Relaxed structures from a DFT study of these cases:
- Ge on Si's site in NiSi (Pnma)
- Ge on Ni's site in NiSi (Pnma)

They can include metastable forms and reference structures, such as a clean host or a free molecule. Learned potentials proposed many of the starting structures, and made any amorphous part.

A periodic cell (GeNi95Si96), relaxed in r2SCAN:
192
Lattice="-10.2237 10.0283 0 10.2237 10.0283 0 0 -10.0283 -11.1466" pbc="T T T"
Si 0.904 -5.852 -10.678
Si -4.197 -2.507 -10.683
Si 0.909 -2.507 -10.691
Si -9.314 0.832 -10.683
Si -4.196 0.827 -10.684
Si 0.904 0.837 -10.678
Si 6.039 0.866 -10.675
Si -4.185 4.148 -10.675
Si 0.91 4.183 -10.683
Si 6.028 4.187 -10.684
Si 0.905 7.521 -10.69
Si 6.127 -2.507 -10.44
Ni -2.594 -4.177 -10.094
Ni 2.495 -4.175 -10.07
Ni -7.712 -0.837 -10.095
Ni -2.594 -0.837 -10.094
Ni 2.495 -0.839 -10.07
Ni 7.637 -0.802 -10.094
Ni -7.713 2.501 -10.09
Ni -2.588 2.495 -10.091
Ni 2.511 2.513 -10.09
Ni 7.635 2.519 -10.091
Ni -2.586 5.816 -10.094
Ni 2.511 5.852 -10.095
Ni -0.039 -7.522 -9.411
Ni -0.037 -4.176 -9.411
Ni -5.152 -0.838 -9.412
Ni -0.037 -0.838 -9.411
Ni 5.068 -0.802 -9.379
Ni -5.153 2.492 -9.41
Ni -0.039 2.508 -9.411
Ni 5.07 2.522 -9.41
Ni -5.156 5.816 -9.379
Ni -0.046 5.853 -9.416
Ni 5.071 5.852 -9.412
Ni -0.046 9.189 -9.416
Si -1.639 -5.845 -8.822
Si -1.639 -2.507 -8.826
Si 3.461 -2.507 -8.807
Si -6.76 0.831 -8.823
Si -1.639 0.83 -8.822
Si 8.587 0.849 -8.814
Si 3.46 0.852 -8.808
Si -6.763 4.163 -8.808
Si -1.637 4.165 -8.814
Si 3.464 4.183 -8.823
Si -1.645 7.521 -8.826
Si 3.466 7.521 -8.828
Si 1.633 -4.178 -7.878
Si -3.468 -0.835 -7.9
Si 1.633 -0.836 -7.878
Si -8.585 2.507 -7.893
Si -3.47 2.503 -7.895
Si 1.639 2.508 -7.893
Si 6.754 2.511 -7.895
Si -3.462 5.84 -7.881
Si 6.756 5.849 -7.9
Si 1.64 5.852 -7.899
Si -3.462 9.202 -7.881
Si 1.64 9.191 -7.899
Ni 0.038 -5.852 -7.303
Ni 0.038 -2.507 -7.306
Ni -5.073 0.839 -7.316
Ni 0.038 0.838 -7.303
Ni 5.15 0.842 -7.301
Ni -5.074 4.172 -7.301
Ni 0.043 4.182 -7.306
Ni 5.151 4.175 -7.316
Ni -5.07 7.521 -7.31
Ni 0.039 7.521 -7.307
Ni 5.149 7.521 -7.312
Ni 0.043 10.861 -7.306
Ni -2.513 -2.507 -6.631
Ni 2.596 -2.507 -6.617
Ni -2.514 0.835 -6.628
Ni 2.591 0.836 -6.62
Ni -7.633 4.178 -6.62
Ni -2.512 4.174 -6.624
Ni 2.593 4.174 -6.629
Ni 7.709 4.18 -6.628
Ni -2.514 7.521 -6.628
Ni 2.595 7.521 -6.627
Ni -2.512 10.869 -6.624
Ni 2.593 10.868 -6.629
Si 4.2 5.841 -6.054
Si 4.2 9.201 -6.054
Si -0.911 -4.178 -6.039
Si -0.911 -0.836 -6.039
Si 4.198 -0.834 -6.037
Si -6.028 2.509 -6.038
Si -0.914 2.508 -6.04
Si 4.196 2.505 -6.038
Si -6.025 5.848 -6.037
Si -0.911 5.851 -6.035
Si -0.911 9.191 -6.035
Si -0.914 12.534 -6.04
Si 0.912 -2.507 -5.108
Si 0.911 0.832 -5.105
Si -4.201 0.854 -5.127
Si -4.199 4.184 -5.113
Si 0.905 4.174 -5.115
Si 6.023 4.161 -5.127
Si -4.195 7.521 -5.11
Si 0.92 7.521 -5.115
Si 6.02 7.521 -5.138
Si -4.199 10.858 -5.113
Si 0.905 10.869 -5.115
Si 0.911 14.211 -5.105
Ni -2.601 -0.836 -4.532
Ni 2.516 -0.836 -4.52
Ni -2.593 2.521 -4.525
Ni 2.515 2.504 -4.519
Ni 2.518 5.804 -4.532
Ni -7.708 5.851 -4.52
Ni -2.593 5.851 -4.523
Ni 7.623 5.85 -4.532
Ni -2.593 9.191 -4.523
Ni 2.518 9.238 -4.532
Ni -2.593 12.521 -4.525
Ni 2.515 12.539 -4.519
Ni 5.082 5.839 -3.852
Ni 5.082 9.204 -3.852
Ni -0.046 -0.844 -3.838
Ni -5.149 2.517 -3.844
Ni -0.037 2.513 -3.843
Ni 5.075 2.497 -3.844
Ni -5.152 5.854 -3.841
Ni -0.03 5.856 -3.84
Ni -5.152 9.188 -3.841
Ni -0.03 9.186 -3.84
Ni -0.037 12.529 -3.843
Ni -0.046 15.886 -3.838
Si 3.358 7.521 -3.365
Si 3.467 0.831 -3.251
Si -1.613 0.863 -3.275
Si -6.756 4.183 -3.251
Si -1.635 4.189 -3.251
Si -1.641 7.521 -3.253
Si -1.635 10.853 -3.251
Si -1.613 14.18 -3.275
Si 3.48 4.16 -3.242
Si -6.757 7.521 -3.249
Si 8.565 7.521 -3.243
Si 3.48 10.882 -3.242
Si 6.836 5.725 -2.379
Si 6.836 9.318 -2.379
Si -3.465 2.533 -2.332
Si 1.639 2.498 -2.326
Si 1.646 5.843 -2.316
Si -3.469 5.853 -2.327
Si -8.584 9.189 -2.324
Si -3.469 9.189 -2.327
Si 1.646 9.2 -2.316
Si -3.465 12.509 -2.332
Si 1.639 12.544 -2.326
Si 1.64 15.882 -2.324
Ni 0.041 0.833 -1.732
Ni 5.166 4.138 -1.735
Ni -5.075 4.19 -1.735
Ni 0.044 4.185 -1.733
Ni -5.074 7.521 -1.734
Ni 0.035 7.521 -1.733
Ge 5.129 7.521 -1.681
Ni -5.075 10.852 -1.735
Ni 0.044 10.858 -1.733
Ni 5.166 10.905 -1.735
Ni 0.041 14.209 -1.732
Ni 0.032 17.55 -1.735
Ni -2.514 4.186 -1.052
Ni 2.583 4.161 -1.051
Ni -7.631 7.521 -1.053
Ni -2.518 7.521 -1.055
Ni 2.602 7.521 -1.074
Ni 7.629 7.521 -1.076
Ni -7.631 10.858 -1.053
Ni -2.514 10.856 -1.052
Ni 2.583 10.881 -1.051
Ni 2.593 14.213 -1.053
Ni 7.721 10.906 -1.046
Ni -2.502 14.165 -1.046
Si -0.901 2.517 -0.461
Si -6.029 5.855 -0.461
Si -0.914 5.853 -0.463
Si -6.029 9.187 -0.461
Si -0.914 9.19 -0.463
Si 9.302 9.189 -0.472
Si -6.029 12.515 -0.456
Si -0.901 12.525 -0.461
Si 4.195 12.556 -0.456
Si -0.921 15.882 -0.472
Si 4.178 5.701 -0.362
Si 4.178 9.341 -0.362

A periodic cell (GeNi96Si95), relaxed in r2SCAN:
192
Lattice="-10.2237 10.0283 0 10.2237 10.0283 0 0 -10.0283 -11.1466" pbc="T T T"
Si 0.914 -5.851 -10.683
Si -4.198 -2.507 -10.683
Si 0.914 -2.507 -10.682
Si 6.026 -2.507 -10.683
Si -9.31 0.836 -10.681
Si -4.198 0.837 -10.685
Si 0.914 0.837 -10.683
Si 6.025 0.837 -10.681
Si -4.199 4.177 -10.681
Si 0.914 4.178 -10.681
Si 6.026 4.178 -10.685
Si 0.913 7.521 -10.684
Ni -2.594 -4.18 -10.098
Ni 2.517 -4.178 -10.093
Ni -7.709 -0.834 -10.095
Ni -2.594 -0.834 -10.098
Ni 2.517 -0.836 -10.093
Ni 7.628 -0.835 -10.093
Ni -7.708 2.507 -10.093
Ni -2.595 2.507 -10.092
Ni 2.516 2.507 -10.093
Ni 7.628 2.507 -10.092
Ni -2.596 5.849 -10.093
Ni 2.515 5.848 -10.095
Ni -0.041 -7.521 -9.413
Ni -0.037 -4.18 -9.415
Ni -5.153 -0.833 -9.419
Ni -0.037 -0.834 -9.415
Ni 5.073 -0.836 -9.413
Ni -5.151 2.505 -9.412
Ni -0.041 2.506 -9.413
Ni 5.073 2.509 -9.412
Ni 5.07 5.847 -9.419
Ni -5.15 5.85 -9.413
Ni -0.04 5.851 -9.414
Ni -0.04 9.192 -9.414
Si -1.643 -5.849 -8.824
Si -1.633 -2.507 -8.838
Si 3.471 -2.507 -8.825
Si -6.755 0.836 -8.824
Si -1.643 0.835 -8.824
Si 3.472 0.836 -8.824
Si 8.581 0.836 -8.824
Si -6.752 4.179 -8.824
Si -1.642 4.178 -8.824
Si 3.468 4.178 -8.824
Si -1.642 7.521 -8.824
Si 3.462 7.521 -8.832
Si 1.643 -4.179 -7.897
Si -3.471 -0.839 -7.906
Si 1.643 -0.835 -7.897
Si -8.583 2.509 -7.899
Si -3.47 2.505 -7.895
Si 1.64 2.505 -7.899
Si 6.753 2.509 -7.895
Si -3.47 5.85 -7.896
Si 1.64 5.848 -7.896
Si 6.753 5.853 -7.906
Si -3.47 9.193 -7.896
Si 1.64 9.195 -7.896
Ni 0.041 -5.851 -7.309
Ni 0.046 -2.507 -7.309
Ni -5.073 0.833 -7.309
Ni 0.041 0.837 -7.309
Ni 5.152 0.835 -7.307
Ni -5.072 4.179 -7.307
Ni 0.038 4.178 -7.307
Ni 5.151 4.181 -7.309
Ni -5.073 7.521 -7.306
Ni 0.039 7.521 -7.306
Ni 5.134 7.521 -7.333
Ni 0.038 10.865 -7.307
Ni -2.486 -2.507 -6.662
Ni 2.596 -2.507 -6.628
Ni -2.516 0.832 -6.628
Ni 2.597 0.837 -6.628
Ni -7.627 4.178 -6.628
Ni -2.517 4.178 -6.627
Ni 2.59 4.172 -6.628
Ni 7.708 4.182 -6.628
Ni -2.517 7.521 -6.627
Ni 2.593 7.521 -6.628
Ni -2.517 10.865 -6.627
Ni 2.59 10.87 -6.628
Si -0.906 -4.182 -6.039
Si -0.906 -0.832 -6.039
Si 4.198 -0.836 -6.037
Si -6.025 2.507 -6.038
Si -0.915 2.506 -6.037
Si 4.198 2.507 -6.038
Si -6.026 5.85 -6.037
Si -0.915 5.849 -6.038
Si 4.179 5.839 -6.045
Si -0.915 9.193 -6.038
Si 4.179 9.204 -6.045
Si -0.915 12.536 -6.037
Si 0.917 -2.507 -5.11
Si -4.2 0.839 -5.114
Si 0.916 0.837 -5.111
Si -4.197 4.178 -5.11
Si 0.913 4.178 -5.11
Si 6.024 4.175 -5.114
Si -4.197 7.521 -5.109
Si 0.912 7.521 -5.11
Ge 6.044 7.521 -5.087
Si -4.197 10.864 -5.11
Si 0.913 10.864 -5.11
Si 0.916 14.206 -5.111
Ni -2.569 -0.797 -4.506
Ni 2.518 -0.835 -4.52
Ni -2.594 2.507 -4.52
Ni 2.516 2.504 -4.52
Ni -7.706 5.849 -4.52
Ni -2.595 5.849 -4.52
Ni 2.512 5.85 -4.517
Ni 7.655 5.811 -4.506
Ni -2.595 9.193 -4.52
Ni 2.512 9.193 -4.517
Ni -2.594 12.535 -4.52
Ni 2.516 12.538 -4.52
Ni -0.033 -0.836 -3.84
Ni -5.151 2.508 -3.84
Ni -0.037 2.508 -3.84
Ni 5.072 2.506 -3.84
Ni -5.15 5.849 -3.841
Ni -0.039 5.85 -3.84
Ni 5.05 5.808 -3.817
Ni -5.15 9.193 -3.841
Ni -0.039 9.193 -3.84
Ni 5.05 9.235 -3.817
Ni -0.037 12.534 -3.84
Ni -0.033 15.878 -3.84
Si -1.641 4.179 -3.25
Si -6.752 7.521 -3.251
Si -1.641 7.521 -3.251
Si 8.585 7.521 -3.253
Si -1.641 10.864 -3.25
Si -1.634 0.849 -3.238
Si 3.47 0.835 -3.25
Si -6.753 4.179 -3.25
Si 3.462 4.17 -3.245
Si 3.468 7.521 -3.245
Si 3.462 10.872 -3.245
Si -1.634 14.194 -3.238
Si -3.47 2.508 -2.322
Si 1.642 2.506 -2.322
Si 1.64 5.85 -2.319
Si 6.751 5.843 -2.32
Si -3.47 5.85 -2.323
Si -8.581 9.192 -2.322
Si -3.47 9.192 -2.323
Si 1.64 9.193 -2.319
Si 6.751 9.2 -2.32
Si -3.47 12.534 -2.322
Si 1.642 12.537 -2.322
Si 1.643 15.879 -2.322
Ni 0.043 0.836 -1.729
Ni -5.073 4.178 -1.734
Ni 0.039 4.177 -1.733
Ni 5.148 4.17 -1.727
Ni -5.072 7.521 -1.734
Ni 0.038 7.521 -1.733
Ni 5.149 7.521 -1.732
Ni -5.073 10.864 -1.734
Ni 0.039 10.866 -1.733
Ni 5.148 10.872 -1.727
Ni 0.043 14.206 -1.729
Ni 0.039 17.55 -1.733
Ni -2.517 4.179 -1.054
Ni 2.594 4.177 -1.051
Ni -7.629 7.521 -1.053
Ni -2.517 7.521 -1.054
Ni 2.594 7.521 -1.051
Ni 7.704 7.521 -1.056
Ni -7.629 10.863 -1.053
Ni -2.517 10.863 -1.054
Ni 2.594 10.865 -1.051
Ni 2.594 14.208 -1.053
Ni 7.708 10.866 -1.048
Ni -2.516 14.205 -1.048
Si -0.915 2.508 -0.461
Si -6.027 5.849 -0.465
Si -0.913 5.849 -0.466
Si 4.198 5.848 -0.464
Si -6.027 9.193 -0.465
Si -0.913 9.193 -0.466
Si 4.198 9.194 -0.464
Si 9.308 9.192 -0.464
Si -6.027 12.532 -0.461
Si -0.915 12.534 -0.461
Si 4.196 12.539 -0.461
Si -0.916 15.879 -0.464
